Relaxed structures from a DFT study of one He atom in amorphous SiBCN with 8% H (modelled as Si28B24N54C8H10)

They can include metastable forms, forms that only their symmetry keeps from distorting, and reference structures, such as a clean host or a free molecule. Many lattices were held, and may come from another functional. Learned potentials proposed many of the starting structures, and made any amorphous part.

A cell of the film with one added He (24 B, 8 C, 10 H, 1 He, 54 N and 28 Si atoms), relaxed in r2SCAN+rVV10:
125
Lattice="11.104 -0.0794 -0.009 -0.0814 11.1302 0.3757 -0.0096 0.3697 10.8631" pbc="T T T"
Si 5.938 3.828 0.318
N 5.602 5.483 0.296
N 10.894 7.183 0.254
C 2.48 7.533 0.475
N 3.839 10.145 0.508
N 9.08 8.942 0.553
B 8.116 7.819 0.72
N 10.782 3.312 0.754
N 2.269 4.774 0.786
N 10.94 10.317 1.147
H 5.468 5.826 1.256
B 2.199 6.139 1.261
Si 5.732 8.335 1.26
B 9.465 10.145 1.287
C 2.135 1.717 1.377
Si 3.914 2.248 1.394
Si 1.315 3.403 1.434
B 4.815 10.804 1.42
Si 2.927 9.004 1.595
N 8.946 0.025 1.774
Si 10.686 6.449 1.805
N 7.15 7.492 1.801
N 4.614 0.789 1.871
N 6.119 3.349 1.924
B 9.957 3.622 1.928
C 6.006 10.003 1.913
N 9.56 5 2.173
N 1.26 6.348 2.385
B 0.466 9.949 2.355
C 4.307 8.2 2.492
N 1.911 10.016 2.61
B 5.057 4.197 2.722
Si 2.076 0.535 2.836
N 3.892 3.36 2.765
N 9.908 7.486 2.826
Si 7.359 10.721 2.878
B 6.97 2.803 2.965
N 9.908 2.616 3.106
B 5.034 9.427 3.104
B 8.466 5.062 3.213
N 5.239 5.46 3.174
Si 10.025 0.107 3.266
B 0.18 2.314 3.336
N 1.151 3.387 3.25
B 9.573 8.773 3.359
N 0.469 0.959 3.479
N 10.643 9.676 3.477
Si 4.912 0.674 3.601
C 6.763 1.223 3.585
N 7.814 3.814 3.598
Si 7.318 7.454 3.593
Si 4.45 6.811 3.717
B 1.493 6.558 3.793
C 8.133 9.07 3.881
Si 2.758 2.945 3.96
B 9.832 6.599 3.973
N 3.189 1.207 4.074
N 8.427 6.175 4.169
N 4.893 10.091 4.401
N 2.834 6.553 4.514
N 8.926 0.107 4.618
Si 9.116 3.121 4.576
C 0.15 6.372 4.634
N 5.86 7.543 4.558
B 7.829 1.118 4.738
H 5.976 4.067 4.996
B 8.111 9.954 5.125
Si 0.634 4.582 5.167
N 2.321 3.892 5.335
Si 5.646 8.941 5.533
N 8.145 2.181 5.657
N 10.248 3.813 5.675
N 5.957 3.574 5.896
Si 2.875 5.435 5.857
H 0.783 9.191 6.14
N 7.093 9.723 6.112
B 7.334 3.192 6.309
Si 0.144 6.932 6.446
N 4.346 5.374 6.677
N 1.217 5.54 6.768
B 5.082 4.077 6.883
H 8.918 6.702 6.864
N 4.799 8.286 6.865
N 0.725 8.527 6.913
H 7.068 10.234 6.99
Si 9.66 4.501 7.222
N 9.783 6.243 7.152
N 7.995 4.011 7.361
H 4.131 8.881 7.361
Si 4.892 6.728 7.629
H 4.585 1.017 7.849
B 1.053 4.841 8.098
N 5.357 3.526 8.22
N 10.889 4.12 8.457
Si 6.794 4.483 8.547
N 6.326 6.2 8.476
Si 1.177 8.945 8.562
He 7.445 0.582 8.652
N 4.28 1.247 8.797
N 2.274 5.08 8.821
B 2.445 6.504 8.864
N 3.728 7.05 8.851
N 2.817 9.64 9.003
N 1.252 7.318 9.145
B 4.672 2.603 9.167
H 8.53 7.531 9.601
N 11.025 9.606 9.597
N 10.383 1.492 9.677
H 9.368 1.419 9.752
N 1.784 0.654 9.922
Si 11.014 3.106 9.914
Si 3.177 11.102 9.882
Si 3.723 8.362 9.964
N 1.605 3.052 10.084
N 7.282 3.967 10.11
Si 6.33 6.928 10.078
Si 2.809 4.278 10.208
N 7.968 7.33 10.427
N 5.408 8.398 10.415
Si 0.131 11.245 10.384
H 8.098 4.451 10.496
C 4.376 3.311 10.577
B 1.127 7.586 10.563
B 10.3 8.806 10.676
B 1.885 1.816 10.772

A cell of the film with one added He (24 B, 8 C, 10 H, 1 He, 54 N and 28 Si atoms), relaxed in r2SCAN+rVV10:
125
Lattice="11.104 -0.0794 -0.009 -0.0814 11.1302 0.3757 -0.0096 0.3697 10.8631" pbc="T T T"
N 10.904 7.164 0.246
Si 5.948 3.808 0.31
N 5.61 5.463 0.288
C 2.491 7.513 0.467
N 9.09 8.922 0.545
N 3.85 10.125 0.499
N 10.791 3.291 0.746
B 8.127 7.799 0.712
N 2.278 4.754 0.779
N 10.948 10.3 1.138
H 5.475 5.806 1.247
B 2.209 6.119 1.254
Si 5.742 8.315 1.253
B 9.475 10.127 1.279
C 2.144 1.697 1.371
Si 3.923 2.227 1.387
Si 1.325 3.383 1.426
B 4.826 10.784 1.413
Si 2.937 8.984 1.587
N 8.955 0.006 1.766
Si 10.696 6.43 1.798
N 7.16 7.472 1.794
N 4.623 0.769 1.863
N 6.13 3.33 1.917
B 9.966 3.602 1.921
C 6.016 9.983 1.905
N 9.571 4.979 2.166
B 0.475 9.93 2.345
N 1.27 6.328 2.378
C 4.317 8.18 2.485
N 1.92 9.997 2.601
B 5.067 4.178 2.715
Si 2.086 0.515 2.829
N 3.903 3.34 2.758
N 9.919 7.467 2.818
Si 7.369 10.701 2.871
B 6.981 2.783 2.958
N 9.918 2.595 3.099
B 5.045 9.407 3.097
N 1.161 3.368 3.244
B 8.477 5.042 3.207
N 5.25 5.44 3.168
Si 10.034 0.089 3.257
B 0.191 2.294 3.329
B 9.583 8.753 3.35
N 0.479 0.939 3.473
N 10.652 9.658 3.466
Si 4.923 0.654 3.593
C 6.773 1.203 3.578
N 7.825 3.794 3.591
Si 7.328 7.434 3.586
Si 4.46 6.792 3.71
B 1.503 6.538 3.785
C 8.143 9.05 3.874
Si 2.769 2.925 3.952
B 9.842 6.579 3.965
N 3.2 1.187 4.067
N 8.437 6.155 4.162
N 4.904 10.071 4.394
N 2.844 6.532 4.507
Si 9.126 3.101 4.569
C 0.161 6.352 4.627
N 5.87 7.523 4.551
B 7.838 1.098 4.73
H 5.988 4.051 4.988
N 8.854 11.217 4.986
B 8.121 9.935 5.117
Si 0.645 4.561 5.158
N 2.332 3.872 5.328
Si 5.657 8.921 5.527
N 8.155 2.162 5.649
N 10.259 3.794 5.667
Si 2.885 5.414 5.85
N 5.968 3.555 5.888
H 0.795 9.172 6.132
N 7.105 9.702 6.106
B 7.344 3.173 6.301
Si 0.155 6.912 6.438
N 4.356 5.354 6.67
N 1.228 5.52 6.76
B 5.093 4.057 6.875
H 8.928 6.683 6.855
N 4.809 8.266 6.858
N 0.736 8.507 6.905
H 7.08 10.213 6.985
N 9.794 6.224 7.144
Si 9.67 4.482 7.214
N 8.006 3.991 7.354
H 4.14 8.86 7.352
Si 4.902 6.709 7.622
H 4.594 0.998 7.841
B 1.063 4.822 8.091
N 5.367 3.506 8.212
N 10.899 4.101 8.45
Si 6.804 4.463 8.539
N 6.336 6.18 8.469
Si 1.187 8.925 8.554
N 4.288 1.227 8.788
N 2.284 5.06 8.813
N 3.738 7.03 8.844
B 2.456 6.485 8.856
He 7.294 0.349 8.962
N 2.827 9.62 8.995
N 1.262 7.298 9.137
B 4.681 2.583 9.159
H 8.541 7.507 9.594
N -0.07 9.666 9.598
H 9.378 1.4 9.704
N 10.395 1.472 9.661
N 1.794 0.633 9.917
Si 11.024 3.086 9.905
Si 3.186 11.082 9.874
Si 3.733 8.343 9.956
N 1.615 3.032 10.077
N 7.291 3.947 10.102
Si 6.34 6.907 10.071
Si 2.819 4.258 10.201
N 7.979 7.309 10.421
N 5.419 8.378 10.407
Si 0.14 11.225 10.375
H 8.109 4.429 10.489
C 4.386 3.29 10.57
B 1.137 7.566 10.555
B 10.31 8.786 10.668
B 1.895 1.796 10.765

A cell of the film with one added He (24 B, 8 C, 10 H, 1 He, 54 N and 28 Si atoms), relaxed in r2SCAN+rVV10:
125
Lattice="11.104 -0.0794 -0.009 -0.0814 11.1302 0.3757 -0.0096 0.3697 10.8631" pbc="T T T"
Si 5.942 3.832 0.327
N 5.609 5.488 0.306
N 10.898 7.183 0.261
C 2.484 7.532 0.482
N 3.841 10.138 0.518
N 9.084 8.942 0.559
B 8.12 7.819 0.724
N 10.784 3.307 0.76
N 2.268 4.775 0.794
N 10.943 10.318 1.153
H 5.477 5.83 1.265
B 2.202 6.139 1.268
Si 5.737 8.334 1.266
B 9.469 10.147 1.292
C 2.139 1.719 1.385
Si 3.917 2.251 1.4
Si 1.317 3.403 1.442
B 4.819 10.801 1.424
Si 2.931 9 1.605
N 8.951 0.028 1.777
Si 10.69 6.449 1.812
N 7.154 7.491 1.806
N 4.62 0.791 1.869
N 6.125 3.351 1.932
B 9.96 3.619 1.935
C 6.011 10.003 1.916
N 9.566 4.998 2.18
N 1.264 6.349 2.393
B 0.469 9.949 2.36
C 4.313 8.198 2.5
N 1.914 10.016 2.616
B 5.063 4.197 2.73
Si 2.082 0.535 2.842
N 3.898 3.361 2.772
N 9.913 7.486 2.832
Si 7.364 10.723 2.88
B 6.977 2.802 2.97
N 9.913 2.613 3.114
B 5.043 9.425 3.11
B 8.472 5.061 3.221
N 5.246 5.459 3.185
Si 10.029 0.109 3.27
B 0.185 2.313 3.344
N 1.155 3.387 3.259
B 9.576 8.773 3.361
N 0.475 0.958 3.486
N 10.646 9.677 3.48
Si 4.921 0.673 3.597
C 6.771 1.223 3.585
N 7.821 3.813 3.605
Si 7.324 7.453 3.597
Si 4.455 6.81 3.726
B 1.497 6.558 3.8
C 8.136 9.072 3.88
Si 2.764 2.945 3.966
B 9.837 6.599 3.979
N 3.197 1.205 4.078
N 8.432 6.175 4.175
N 4.908 10.091 4.406
N 2.838 6.552 4.522
N 8.932 0.106 4.623
Si 9.12 3.119 4.583
C 0.155 6.371 4.641
N 5.867 7.54 4.565
B 7.834 1.117 4.739
H 5.988 4.101 5.006
B 8.121 9.95 5.128
Si 0.638 4.579 5.171
N 2.326 3.891 5.343
Si 5.659 8.937 5.54
N 8.145 2.179 5.663
N 10.252 3.811 5.681
N 5.966 3.595 5.9
Si 2.877 5.434 5.865
H 0.788 9.19 6.145
N 7.113 9.706 6.121
He 5.373 0.695 6.268
B 7.339 3.198 6.312
Si 0.148 6.931 6.452
N 4.346 5.377 6.687
N 1.22 5.539 6.775
B 5.086 4.081 6.889
H 8.922 6.702 6.867
N 4.807 8.289 6.872
N 0.729 8.526 6.919
H 7.096 10.207 7.005
Si 9.664 4.501 7.228
N 9.787 6.243 7.157
N 8.001 4.01 7.369
H 4.139 8.884 7.365
Si 4.895 6.73 7.636
H 4.566 1.022 7.883
B 1.056 4.842 8.106
N 5.359 3.519 8.224
N 10.892 4.121 8.464
N 6.327 6.198 8.483
Si 6.796 4.48 8.552
Si 1.179 8.946 8.568
N 4.275 1.251 8.829
N 2.276 5.082 8.829
B 2.449 6.507 8.87
N 3.73 7.054 8.857
N 2.819 9.643 9.011
B 4.672 2.608 9.184
N 1.255 7.319 9.152
H 8.536 7.53 9.605
N 11.025 9.606 9.602
H 9.368 1.417 9.695
N 10.385 1.491 9.671
N 1.783 0.652 9.936
Si 11.016 3.104 9.918
Si 3.174 11.101 9.899
Si 3.727 8.365 9.971
N 1.608 3.051 10.089
N 7.282 3.967 10.116
Si 6.334 6.928 10.084
Si 2.809 4.28 10.216
N 7.973 7.33 10.431
N 5.413 8.399 10.419
Si 0.13 11.244 10.389
H 8.102 4.448 10.5
C 4.379 3.321 10.588
B 1.131 7.586 10.57
B 10.303 8.805 10.682
B 1.886 1.817 10.78

A cell of the film with one added He (24 B, 8 C, 10 H, 1 He, 54 N and 28 Si atoms), relaxed in r2SCAN+rVV10:
125
Lattice="11.104 -0.0794 -0.009 -0.0814 11.1302 0.3757 -0.0096 0.3697 10.8631" pbc="T T T"
N 10.884 7.186 0.237
Si 5.926 3.832 0.3
N 5.588 5.488 0.277
C 2.47 7.537 0.457
N 9.071 8.943 0.538
N 3.829 10.149 0.489
N 10.769 3.315 0.735
B 8.107 7.82 0.704
N 2.257 4.778 0.769
N 10.928 10.322 1.129
H 5.453 5.831 1.235
B 2.189 6.143 1.244
Si 5.722 8.34 1.241
B 9.455 10.148 1.27
C 2.123 1.721 1.36
Si 3.901 2.252 1.376
Si 1.303 3.407 1.416
B 4.804 10.808 1.403
Si 2.916 9.007 1.577
N 8.935 0.03 1.754
Si 10.675 6.453 1.789
N 7.138 7.496 1.784
N 4.603 0.793 1.853
N 6.109 3.355 1.907
B 9.945 3.625 1.91
C 5.995 10.008 1.895
N 9.55 5.003 2.156
B 0.454 9.953 2.336
N 1.25 6.353 2.369
C 4.296 8.204 2.474
N 1.9 10.021 2.592
N 3.881 3.365 2.746
B 5.045 4.202 2.704
Si 2.065 0.539 2.819
N 9.897 7.49 2.808
B 6.959 2.808 2.947
Si 7.348 10.726 2.859
N 9.896 2.618 3.089
B 5.024 9.431 3.087
Si 10.013 0.112 3.247
N 1.139 3.392 3.233
B 8.455 5.066 3.196
N 5.227 5.464 3.158
B 0.169 2.318 3.318
B 9.561 8.777 3.341
N 0.457 0.962 3.461
N 10.631 9.68 3.457
Si 4.902 0.678 3.583
C 6.752 1.227 3.566
N 7.804 3.818 3.581
Si 7.306 7.458 3.576
Si 4.438 6.817 3.7
B 1.482 6.564 3.776
Si 2.747 2.951 3.941
C 8.121 9.075 3.863
B 9.821 6.603 3.956
N 3.179 1.212 4.056
N 8.416 6.179 4.151
N 4.883 10.096 4.384
N 2.822 6.56 4.497
N 5.849 7.548 4.541
N 8.915 0.111 4.6
Si 9.104 3.124 4.558
C 0.139 6.377 4.617
B 7.817 1.122 4.719
H 5.964 4.07 4.978
Si 0.623 4.586 5.147
B 8.1 9.959 5.107
N 2.31 3.899 5.315
Si 5.636 8.946 5.517
N 8.133 2.185 5.639
N 10.237 3.817 5.656
Si 2.864 5.441 5.84
N 5.945 3.577 5.879
H 0.771 9.195 6.122
N 7.084 9.727 6.096
B 7.322 3.196 6.292
Si 0.132 6.936 6.428
N 4.336 5.38 6.659
N 1.206 5.544 6.75
H 8.906 6.706 6.846
N 4.79 8.291 6.849
B 5.07 4.082 6.865
N 0.713 8.531 6.895
H 7.062 10.228 6.981
N 9.772 6.247 7.135
Si 9.649 4.504 7.204
N 7.984 4.014 7.344
H 4.121 8.885 7.344
Si 4.882 6.733 7.612
H 4.583 1.017 7.836
B 1.042 4.845 8.081
N 5.345 3.532 8.203
N 10.878 4.124 8.439
Si 6.782 4.488 8.529
N 6.316 6.205 8.458
Si 1.165 8.948 8.544
N 4.268 1.252 8.779
N 2.264 5.084 8.803
B 2.435 6.509 8.846
N 3.717 7.055 8.833
N 2.806 9.644 8.985
B 4.66 2.608 9.149
N 1.241 7.321 9.127
H 8.528 7.52 9.589
N 11.013 9.609 9.58
He 7.186 11.362 9.624
H 9.356 1.421 9.702
N 10.373 1.495 9.653
N 1.773 0.657 9.906
Si 11.002 3.109 9.895
Si 3.714 8.367 9.946
Si 3.166 11.106 9.864
N 1.594 3.056 10.067
N 7.269 3.972 10.092
Si 6.32 6.932 10.061
Si 2.797 4.283 10.191
N 7.959 7.329 10.413
N 5.4 8.405 10.394
Si 0.119 11.248 10.366
H 8.087 4.454 10.479
B 1.117 7.59 10.545
C 4.364 3.315 10.56
B 10.29 8.808 10.659
B 1.874 1.82 10.755

A cell of the film with one added He (24 B, 8 C, 10 H, 1 He, 54 N and 28 Si atoms), relaxed in r2SCAN+rVV10:
125
Lattice="10.8707 -0.2289 -0.0519 -0.2231 10.5665 0.1916 -0.0563 0.1841 11.2328" pbc="T T T"
H 7.145 0.153 0.093
H 8.919 4.275 0.083
N 10.819 0.014 0.347
Si 4.992 7.112 0.451
N 2.244 1.054 0.624
N 3.295 4.331 0.625
H 2.542 3.662 0.727
Si 8.489 2.14 0.805
N 9.209 3.685 0.865
B 0.858 1.224 0.974
N 6.687 7.37 0.988
N 8.713 8.903 1.067
B 9.367 10.23 1.186
Si 5.684 3.008 1.533
N 3.86 6.833 1.647
N 9.007 0.751 1.715
N 6.972 1.959 1.674
N 4.183 10.153 1.704
Si 3.275 0.848 1.973
N 0.598 2.129 2.041
Si 3.922 5.133 2.046
B 9.314 4.284 2.186
Si 7.092 5.97 2.22
Si 7.58 8.455 2.335
N 4.332 2.2 2.507
C 5.784 4.63 2.468
N 8.688 5.49 2.561
Si 7.634 0.835 2.762
N 6.758 9.812 2.9
B 0.487 3.173 3.031
B 0.642 1.107 3.13
Si 5.056 9.678 3.129
N 10.056 3.552 3.195
Si 3.218 7.181 3.188
H 0.914 7.545 3.296
C 2.063 0.507 3.42
N 2.813 5.413 3.367
N 1.786 8.036 3.502
C 7.364 7.205 3.628
N 4.547 8.191 3.798
N 10.491 0.907 4.084
B 8.518 6.106 4.106
N 5.211 0.237 4.2
Si 4.757 1.848 4.2
N 7.914 1.786 4.197
B 2.326 1.873 4.32
Si 9.514 2.38 4.303
C 1.492 3.168 4.293
B 2.495 4.406 4.443
Si 6.23 4.517 4.429
Si 1.593 9.42 4.486
Si 5.842 7.417 4.631
N 5.225 5.85 4.886
N 9.757 6.631 4.856
N 7.828 4.998 4.983
H 10.408 5.851 4.977
N -0.03 9.495 5.139
B 0.116 0.337 5.267
N 3.402 1.787 5.293
C 5.771 2.906 5.288
H 5.065 10.338 5.301
B 7.107 2.031 5.412
N 3.276 4.515 5.626
B 0.667 2.571 5.684
B 4.043 5.767 5.671
N 10.18 2.841 5.843
Si 10.181 7.918 5.922
N 2.545 9.398 5.927
Si 2.85 0.478 6.289
N 6.096 8.078 6.256
C 0.988 1.13 6.399
Si 4.312 3.473 6.508
B 7.95 5.15 6.453
N 7.763 1.46 6.583
B 7.493 7.711 6.604
N 8.66 8.572 6.708
C 3.702 6.78 6.764
N 0.687 7.579 6.961
Si 2.395 8.026 7.021
Si 9.107 2.547 7.115
B 5.041 7.52 7.077
N 7.649 6.39 7.211
N 8.136 3.97 7.319
H 0.519 6.684 7.426
N 5.233 4.694 7.452
N 3.951 0.238 7.603
B 7.217 1.152 7.879
N 3.555 2.792 7.948
B 4.293 5.747 8.088
Si 0.355 0.758 8.153
Si 6.623 3.989 8.165
Si 8.594 9.266 8.32
N 9.94 1.739 8.487
N 5.195 7.159 8.55
N 8.009 0.164 8.617
Si 4.57 1.536 8.553
C 6.287 2.172 8.638
N 2.95 8.618 8.63
N 10.204 9.614 8.703
B 2.758 10.077 8.691
Si 6.98 6.674 8.806
B 2.951 3.698 8.924
H -0.025 9.058 8.854
N 1.835 0.316 9.06
N 3.397 5.064 9.212
B 8.78 1.249 9.296
B 4.165 8.121 9.263
N 6.964 5.108 9.52
N 7.789 8.09 9.475
N 2.052 2.986 9.793
N 4.191 0.903 10.147
B 6.727 2.444 10.122
Si 2.511 1.37 10.221
N 8.087 1.993 10.382
H 1.517 3.529 10.461
B 6 4.789 10.543
B 3.736 5.112 10.627
N 4.451 8.548 10.616
He 0.46 6.996 10.651
N 5.922 3.409 10.997
N 5.029 5.784 10.956
Si 7.437 8.723 11.069
N 6.372 10.086 11.176
H 0.108 10.296 11.225
Si 4.674 10.174 11.264

A cell of the film with one added He (24 B, 8 C, 10 H, 1 He, 54 N and 28 Si atoms), relaxed in r2SCAN+rVV10:
125
Lattice="10.8707 -0.2289 -0.0519 -0.2231 10.5665 0.1916 -0.0563 0.1841 11.2328" pbc="T T T"
H 7.137 0.144 0.09
H 8.909 4.267 0.08
N 10.808 0.01 0.34
He 0.639 6.642 0.356
Si 4.985 7.103 0.447
N 2.234 1.043 0.62
N 3.288 4.322 0.622
H 2.533 3.656 0.725
Si 8.481 2.132 0.801
N 9.201 3.677 0.861
B 0.849 1.217 0.969
N 6.68 7.361 0.983
N 8.705 8.896 1.063
B 9.358 10.223 1.181
Si 5.676 2.999 1.529
N 3.855 6.824 1.644
N 8.999 0.743 1.712
N 6.964 1.95 1.67
N 4.174 10.144 1.7
Si 3.267 0.839 1.969
N 0.591 2.121 2.037
Si 3.915 5.124 2.043
B 9.307 4.275 2.182
Si 7.084 5.961 2.216
Si 7.572 8.446 2.331
N 4.324 2.19 2.503
C 5.776 4.621 2.464
N 8.68 5.481 2.557
Si 7.625 0.826 2.758
N 6.75 9.803 2.896
B 0.479 3.165 3.028
B 0.635 1.099 3.126
Si 5.048 9.669 3.125
N 10.047 3.544 3.192
Si 3.21 7.173 3.184
H 0.907 7.536 3.291
C 2.056 0.499 3.417
N 2.805 5.405 3.364
N 1.778 8.028 3.498
C 7.356 7.197 3.624
N 4.539 8.183 3.795
N 10.483 0.899 4.08
B 8.51 6.097 4.102
N 5.204 0.229 4.197
Si 4.749 1.839 4.197
N 7.906 1.777 4.194
B 2.318 1.864 4.316
Si 9.505 2.371 4.298
C 1.484 3.159 4.289
B 2.488 4.397 4.439
Si 6.222 4.508 4.425
Si 1.585 9.411 4.482
Si 5.834 7.408 4.628
N 5.217 5.841 4.882
N 9.748 6.622 4.851
N 7.82 4.988 4.979
H 10.401 5.843 4.971
N -0.038 9.486 5.135
B 0.108 0.328 5.262
N 3.393 1.778 5.289
C 5.763 2.897 5.285
H 5.059 10.33 5.297
B 7.098 2.022 5.408
N 3.268 4.506 5.622
B 0.659 2.562 5.68
B 4.035 5.758 5.667
N 10.171 2.831 5.84
Si 10.172 7.909 5.918
N 2.537 9.389 5.923
Si 2.842 0.469 6.284
N 6.088 8.069 6.252
C 0.98 1.12 6.395
B 7.942 5.141 6.449
Si 4.304 3.464 6.505
N 7.754 1.45 6.579
B 7.485 7.701 6.601
N 8.652 8.562 6.704
C 3.694 6.771 6.76
N 0.679 7.57 6.955
Si 2.387 8.017 7.017
Si 9.098 2.537 7.111
B 5.033 7.511 7.073
N 7.641 6.381 7.207
N 8.128 3.961 7.315
N 5.224 4.685 7.449
H 0.511 6.675 7.421
N 3.943 0.229 7.598
B 7.208 1.142 7.876
N 3.546 2.782 7.944
Si 0.347 0.749 8.149
B 4.284 5.737 8.084
Si 6.614 3.979 8.161
Si 8.585 9.257 8.316
Si 4.561 1.527 8.55
N 9.932 1.73 8.483
N 5.186 7.149 8.546
N 8.002 0.154 8.613
C 6.279 2.162 8.635
N 2.941 8.608 8.627
N 10.196 9.604 8.699
B 2.75 10.068 8.687
Si 6.972 6.664 8.802
H -0.032 9.048 8.849
B 2.942 3.689 8.921
N 1.827 0.307 9.055
N 3.389 5.055 9.208
B 8.772 1.24 9.292
B 4.157 8.112 9.259
N 6.955 5.098 9.516
N 7.781 8.081 9.471
N 2.044 2.976 9.789
N 4.182 0.893 10.143
B 6.719 2.435 10.119
Si 2.502 1.361 10.217
N 8.079 1.984 10.378
H 1.509 3.519 10.459
B 5.992 4.779 10.54
B 3.728 5.103 10.623
N 4.444 8.539 10.612
N 5.914 3.4 10.993
N 5.021 5.774 10.953
Si 7.429 8.714 11.065
N 6.364 10.077 11.172
H 0.097 10.294 11.215
Si 4.666 10.164 11.26

A cell of the film with one added He (24 B, 8 C, 10 H, 1 He, 54 N and 28 Si atoms), relaxed in r2SCAN+rVV10:
125
Lattice="10.8707 -0.2289 -0.0519 -0.2231 10.5665 0.1916 -0.0563 0.1841 11.2328" pbc="T T T"
H 7.125 0.144 0.085
H 8.898 4.268 0.072
N 10.797 0.009 0.332
He 0.689 6.557 0.27
Si 4.974 7.102 0.44
N 2.223 1.043 0.612
N 3.276 4.322 0.616
H 2.521 3.656 0.72
Si 8.469 2.132 0.794
N 9.188 3.677 0.853
B 0.838 1.217 0.961
N 6.67 7.36 0.976
N 8.694 8.895 1.056
B 9.346 10.223 1.174
Si 5.664 2.998 1.522
N 3.846 6.824 1.639
N 8.987 0.743 1.704
N 6.952 1.949 1.663
N 4.163 10.143 1.693
Si 3.256 0.838 1.961
N 0.579 2.121 2.03
Si 3.904 5.124 2.036
B 9.295 4.275 2.175
Si 7.072 5.96 2.209
Si 7.561 8.445 2.323
N 4.312 2.19 2.496
C 5.766 4.62 2.457
N 8.669 5.482 2.55
Si 7.614 0.826 2.751
N 6.739 9.802 2.888
B 0.467 3.164 3.02
B 0.623 1.098 3.118
Si 5.037 9.669 3.118
N 10.035 3.543 3.184
Si 3.2 7.172 3.177
H 0.896 7.532 3.288
C 2.044 0.498 3.409
N 2.793 5.404 3.355
N 1.767 8.027 3.491
C 7.345 7.196 3.617
N 4.527 8.184 3.789
N 10.471 0.898 4.072
B 8.499 6.097 4.096
N 5.194 0.229 4.189
Si 4.737 1.84 4.189
N 7.894 1.777 4.186
B 2.306 1.863 4.309
Si 9.494 2.37 4.291
C 1.473 3.158 4.281
B 2.476 4.396 4.431
Si 6.21 4.508 4.418
Si 1.574 9.41 4.475
Si 5.823 7.408 4.621
N 9.737 6.622 4.845
N 5.206 5.841 4.875
N 7.809 4.988 4.972
H 10.389 5.841 4.968
N -0.05 9.485 5.128
B 0.097 0.327 5.255
N 3.382 1.777 5.281
C 5.752 2.897 5.277
H 5.051 10.331 5.289
B 7.087 2.022 5.401
N 3.257 4.506 5.614
B 0.648 2.561 5.673
B 4.023 5.758 5.66
N 10.159 2.831 5.832
Si 10.161 7.909 5.912
N 2.525 9.388 5.916
N 6.077 8.068 6.246
Si 2.83 0.469 6.277
C 0.968 1.12 6.387
B 7.931 5.14 6.443
Si 4.292 3.464 6.497
N 7.743 1.45 6.572
B 7.474 7.701 6.594
N 8.64 8.562 6.697
C 3.682 6.77 6.753
N 0.666 7.572 6.952
Si 2.376 8.018 7.011
Si 9.086 2.537 7.104
B 5.021 7.51 7.066
N 7.63 6.38 7.2
N 8.116 3.96 7.308
N 5.213 4.685 7.442
H 0.498 6.678 7.421
N 3.931 0.229 7.59
B 7.197 1.142 7.869
N 3.535 2.782 7.937
Si 0.335 0.749 8.141
B 4.273 5.737 8.077
Si 6.603 3.979 8.154
Si 8.573 9.257 8.309
Si 4.55 1.526 8.541
N 9.92 1.73 8.475
N 5.175 7.148 8.539
N 7.989 0.154 8.606
C 6.267 2.162 8.627
N 2.931 8.608 8.62
N 10.184 9.604 8.691
B 2.74 10.068 8.681
Si 6.96 6.663 8.795
H -0.045 9.049 8.84
B 2.932 3.688 8.914
N 1.815 0.307 9.047
N 3.377 5.055 9.201
B 8.76 1.24 9.285
B 4.146 8.111 9.252
N 6.944 5.098 9.509
N 7.767 8.081 9.463
N 2.033 2.976 9.782
N 4.17 0.889 10.134
B 6.707 2.434 10.111
Si 2.491 1.36 10.21
N 8.067 1.984 10.371
H 1.499 3.519 10.452
B 5.98 4.778 10.533
B 3.717 5.103 10.617
N 4.433 8.538 10.606
N 5.01 5.774 10.946
N 5.902 3.399 10.986
Si 7.418 8.714 11.058
N 6.353 10.077 11.165
H 0.085 10.293 11.208
Si 4.655 10.163 11.253
